Relaxed structures: Fm-3m TiN(100) on Pnma FeB(110)

6 cells of TiN(100) on 2 of FeB(110), with [001] along [001]; the film is strained by −2.3% and −3.9% in the plane and +1.2% along its normal. The learned potential PET-MAD placed the film on the substrate, for up to three pairs of terminations. DFT then relaxed up to 6 Å on each side of the interface, with the rest of the substrate held and the rest of the film rigid, and the same atoms of each slab alone.

The interface (36 B, 36 Fe, 36 N and 36 Ti atoms), relaxed in r2SCAN+rVV10:
144
Lattice="4.0674 0 0 0 12.4098 0 0 0 38.4" pbc="T T F"
Fe 0.484 1.247 7.281
Fe 0.484 7.452 7.281
B 2.499 0.554 7.649
B 2.499 6.759 7.649
B 0.466 3.312 7.833
B 0.466 9.517 7.833
Fe 2.518 2.619 8.202
Fe 2.518 8.824 8.202
Fe 1.55 5.035 8.568
Fe 1.55 11.24 8.568
B 3.602 4.342 8.936
B 3.602 10.547 8.936
B 1.568 0.894 9.12
B 1.568 7.099 9.12
Fe 3.583 0.202 9.489
Fe 3.583 6.407 9.489
Fe 0.484 2.617 9.854
Fe 0.484 8.822 9.854
B 2.499 1.925 10.223
B 2.499 8.129 10.223
B 0.466 4.682 10.407
B 0.466 10.887 10.407
Fe 2.518 3.989 10.776
Fe 2.518 10.194 10.776
Fe 1.55 0.2 11.141
Fe 1.55 6.405 11.141
B 3.602 5.712 11.51
B 3.602 11.917 11.51
B 1.568 2.265 11.694
B 1.568 8.47 11.694
Fe 3.583 1.572 12.062
Fe 3.583 7.777 12.062
Fe 0.484 3.987 12.428
Fe 0.484 10.192 12.428
B 2.499 3.295 12.797
B 2.499 9.5 12.797
B 0.466 6.052 12.981
B 0.466 12.257 12.981
Fe 2.518 5.359 13.349
Fe 2.518 11.564 13.349
Fe 1.557 1.585 13.711
Fe 1.517 7.798 13.716
B 3.606 0.897 14.081
B 3.567 7.103 14.077
B 1.577 3.674 14.244
B 1.559 9.88 14.272
Fe 3.602 2.988 14.617
Fe 3.552 9.197 14.637
Fe 0.481 5.388 14.998
Fe 0.502 11.602 15.027
B 2.48 4.72 15.381
B 2.472 10.921 15.421
B 0.504 1.261 15.539
B 0.421 7.468 15.552
Fe 2.555 0.59 15.918
Fe 2.458 6.778 15.9
Fe 1.599 2.979 16.214
Fe 1.456 9.229 16.299
B 3.692 2.36 16.629
B 3.484 8.503 16.646
B 1.519 5.008 16.943
B 1.615 11.297 17.023
Fe 3.553 4.413 17.157
Fe 3.617 10.624 17.157
Fe 0.417 6.739 17.532
Fe 0.587 0.631 17.551
B 0.673 2.794 18.039
B 2.445 6.062 17.983
B 2.639 12.365 17.988
B 0.271 8.872 18.085
Fe 2.718 2.064 18.317
Fe 2.295 8.137 18.311
Ti 1.48 10.702 19.5
Ti 3.509 4.503 19.731
Ti 3.429 0.271 20.279
N 3.367 2.445 20.323
Ti 1.336 2.476 20.316
Ti 1.565 6.492 20.349
N 1.644 8.652 20.311
Ti 3.665 8.705 20.319
N 1.382 0.271 20.431
N 1.463 4.501 20.374
N 3.537 10.697 20.37
N 3.617 6.503 20.471
Ti 1.444 0.332 22.447
N 3.478 0.381 22.459
N 1.434 2.431 22.464
Ti 3.464 2.461 22.456
Ti 1.479 4.508 22.484
N 3.512 4.506 22.531
Ti 3.562 6.55 22.477
N 1.528 6.59 22.477
N 3.574 8.645 22.467
Ti 1.544 8.685 22.465
N 1.494 10.714 22.544
Ti 3.526 10.72 22.468
Ti 3.507 0.382 24.603
Ti 1.472 2.457 24.592
N 3.507 2.456 24.647
Ti 1.502 6.59 24.598
Ti 3.536 8.668 24.601
Ti 1.488 10.731 24.649
N 1.476 0.388 24.66
N 1.486 4.522 24.667
Ti 3.519 4.522 24.652
N 3.533 6.593 24.667
N 1.501 8.664 24.651
N 3.522 10.73 24.664
Ti 1.488 0.389 26.818
N 3.522 0.388 26.786
N 1.488 2.456 26.786
Ti 3.521 2.457 26.818
Ti 1.488 4.525 26.818
N 3.522 4.524 26.786
N 1.488 6.593 26.786
Ti 3.521 6.593 26.818
Ti 1.488 8.662 26.818
N 3.522 8.661 26.786
N 1.488 10.729 26.786
Ti 3.521 10.73 26.818
N 1.486 0.386 28.938
Ti 3.518 0.386 28.916
Ti 1.485 2.454 28.916
N 3.52 2.454 28.938
N 1.486 4.522 28.938
Ti 3.518 4.522 28.916
Ti 1.485 6.591 28.916
N 3.52 6.591 28.938
N 1.486 8.659 28.938
Ti 3.518 8.659 28.916
Ti 1.485 10.727 28.916
N 3.52 10.727 28.938
Ti 1.487 0.386 30.949
Ti 3.52 2.454 30.949
Ti 1.487 4.522 30.949
Ti 3.52 6.591 30.949
Ti 1.487 8.659 30.949
Ti 3.52 10.727 30.949
N 3.521 0.388 31.167
N 1.487 2.457 31.167
N 3.521 4.525 31.167
N 1.487 6.593 31.167
N 3.521 8.661 31.167
N 1.487 10.73 31.167

The strained slab of Fm-3m TiN(100) alone (36 N and 36 Ti atoms), relaxed in r2SCAN+rVV10:
72
Lattice="4.0674 0 0 0 12.4098 0 0 0 24" pbc="T T F"
N 1.503 0.579 6.566
N 3.537 2.647 6.566
N 1.503 4.715 6.566
N 3.537 6.783 6.566
N 1.503 8.852 6.566
N 3.537 10.92 6.566
Ti 3.537 0.579 6.751
Ti 1.503 2.647 6.751
Ti 3.537 4.715 6.751
Ti 1.503 6.784 6.751
Ti 3.537 8.852 6.751
Ti 1.503 10.92 6.751
Ti 1.503 0.579 8.793
N 3.537 0.579 8.767
N 1.503 2.647 8.767
Ti 3.537 2.647 8.793
Ti 1.503 4.715 8.793
N 3.537 4.715 8.767
N 1.503 6.784 8.767
Ti 3.537 6.784 8.793
Ti 1.503 8.852 8.793
N 3.537 8.852 8.767
N 1.503 10.92 8.767
Ti 3.537 10.92 8.793
N 1.503 0.579 10.94
Ti 3.537 0.579 10.888
Ti 1.503 2.647 10.888
N 3.537 2.647 10.94
N 1.503 4.716 10.94
Ti 3.537 4.715 10.888
Ti 1.503 6.784 10.888
N 3.537 6.784 10.94
N 1.503 8.852 10.94
Ti 3.537 8.852 10.888
Ti 1.503 10.92 10.888
N 3.537 10.921 10.94
Ti 1.503 0.579 13.087
N 3.537 0.578 13.056
N 1.504 2.647 13.056
Ti 3.537 2.647 13.087
Ti 1.503 4.716 13.087
N 3.537 4.715 13.056
N 1.504 6.783 13.056
Ti 3.537 6.784 13.087
Ti 1.503 8.852 13.087
N 3.537 8.851 13.056
N 1.504 10.92 13.056
Ti 3.537 10.921 13.087
N 1.502 0.577 15.207
Ti 3.534 0.576 15.185
Ti 1.5 2.645 15.185
N 3.535 2.645 15.207
N 1.502 4.713 15.207
Ti 3.534 4.713 15.185
Ti 1.5 6.781 15.185
N 3.535 6.781 15.207
N 1.502 8.85 15.207
Ti 3.534 8.85 15.185
Ti 1.5 10.918 15.185
N 3.535 10.918 15.207
Ti 1.502 0.577 17.218
Ti 3.536 2.645 17.218
Ti 1.502 4.713 17.218
Ti 3.536 6.782 17.218
Ti 1.502 8.85 17.218
Ti 3.536 10.918 17.218
N 3.536 0.579 17.437
N 1.502 2.647 17.437
N 3.536 4.715 17.437
N 1.502 6.784 17.437
N 3.536 8.852 17.437
N 1.502 10.92 17.437

The interface (36 B, 36 Fe, 36 N and 36 Ti atoms), relaxed in r2SCAN+rVV10:
144
Lattice="4.0674 0 0 0 12.4098 0 0 0 38.4" pbc="T T F"
B 0.466 3.312 7.263
B 0.466 9.517 7.263
Fe 2.518 2.619 7.631
Fe 2.518 8.824 7.631
Fe 1.55 5.035 7.997
Fe 1.55 11.24 7.997
B 3.602 4.342 8.366
B 3.602 10.547 8.366
B 1.568 0.894 8.55
B 1.568 7.099 8.55
Fe 3.583 0.202 8.918
Fe 3.583 6.407 8.918
Fe 0.484 2.617 9.284
Fe 0.484 8.822 9.284
B 2.499 1.925 9.653
B 2.499 8.129 9.653
B 0.466 4.682 9.836
B 0.466 10.887 9.836
Fe 2.518 3.989 10.205
Fe 2.518 10.194 10.205
Fe 1.55 0.2 10.571
Fe 1.55 6.405 10.571
B 3.602 5.712 10.94
B 3.602 11.917 10.94
B 1.568 2.265 11.123
B 1.568 8.47 11.123
Fe 3.583 1.572 11.492
Fe 3.583 7.777 11.492
Fe 0.484 3.987 11.858
Fe 0.484 10.192 11.858
B 2.499 3.295 12.226
B 2.499 9.5 12.226
B 0.466 6.052 12.41
B 0.466 12.257 12.41
Fe 2.518 5.359 12.779
Fe 2.518 11.564 12.779
Fe 1.55 1.57 13.145
Fe 1.55 7.775 13.145
B 3.602 0.877 13.513
B 3.602 7.082 13.513
B 1.531 3.664 13.664
B 1.594 9.848 13.721
Fe 3.537 2.968 14.047
Fe 3.604 9.157 14.089
Fe 0.449 5.374 14.435
Fe 0.511 11.579 14.455
B 2.457 4.709 14.778
B 2.535 10.903 14.83
B 0.454 1.254 14.991
B 0.482 7.442 14.992
Fe 2.502 0.597 15.346
Fe 2.521 6.779 15.354
Fe 1.43 3.027 15.644
Fe 1.614 9.174 15.761
B 3.58 2.295 16.099
B 1.52 5.078 16.241
B 3.683 8.475 16.159
B 1.644 11.297 16.307
Fe 3.476 4.362 16.589
Fe 3.697 10.565 16.7
Fe 0.463 0.548 16.983
Fe 0.489 6.709 16.962
B 2.493 6.059 17.435
B 2.514 12.397 17.424
Fe 2.31 1.988 17.609
B 0.648 8.698 17.635
B 0.23 2.655 17.771
Fe 2.657 8.07 17.965
Fe 1.281 4.467 18.141
Fe 1.865 10.593 18.215
B 2.941 3.393 18.844
B 0.022 9.678 18.851
Ti 0.56 7.405 19.662
Ti 2.6 1.131 19.826
Ti 2.668 5.427 20.142
N 0.644 5.374 20.184
N 2.58 7.446 20.151
N 0.577 1.181 20.345
Ti 0.695 3.192 20.27
N 2.749 3.236 20.349
N 0.435 9.436 20.339
N 2.506 11.547 20.279
Ti 0.484 11.609 20.32
Ti 2.488 9.439 20.42
N 2.635 5.372 22.327
Ti 0.573 1.236 22.445
N 2.606 1.24 22.43
N 0.62 3.317 22.396
Ti 2.656 3.287 22.436
Ti 0.601 5.405 22.357
N 0.557 7.437 22.407
Ti 2.59 7.423 22.437
N 0.525 11.569 22.408
Ti 2.558 11.614 22.446
Ti 0.509 9.472 22.46
N 2.547 9.514 22.462
Ti 0.58 3.321 24.528
Ti 2.607 5.383 24.502
Ti 2.583 9.514 24.541
Ti 0.553 11.593 24.53
N 0.567 1.253 24.603
Ti 2.601 1.256 24.576
N 2.612 3.321 24.587
N 0.572 5.385 24.565
Ti 0.561 7.44 24.561
N 2.595 7.447 24.585
N 0.551 9.517 24.601
N 2.589 11.591 24.6
Ti 0.564 1.249 26.745
N 2.598 1.248 26.713
N 0.564 3.317 26.713
Ti 2.597 3.318 26.745
Ti 0.564 5.386 26.745
N 2.598 5.385 26.713
N 0.564 7.453 26.713
Ti 2.597 7.454 26.745
Ti 0.564 9.523 26.745
N 2.598 9.522 26.713
N 0.564 11.59 26.713
Ti 2.597 11.591 26.745
Ti 2.595 1.246 28.842
Ti 0.561 3.315 28.842
Ti 2.595 5.383 28.842
Ti 0.561 7.451 28.842
Ti 2.595 9.52 28.842
Ti 0.561 11.588 28.842
N 0.562 1.246 28.864
N 2.596 3.315 28.864
N 0.562 5.383 28.864
N 2.596 7.451 28.864
N 0.562 9.52 28.864
N 2.596 11.588 28.864
Ti 0.563 1.247 30.875
Ti 2.596 3.315 30.875
Ti 0.563 5.383 30.875
Ti 2.596 7.452 30.875
Ti 0.563 9.52 30.875
Ti 2.596 11.588 30.875
N 2.597 1.249 31.094
N 0.563 3.317 31.094
N 2.597 5.386 31.094
N 0.563 7.454 31.094
N 2.597 9.522 31.094
N 0.563 11.591 31.094
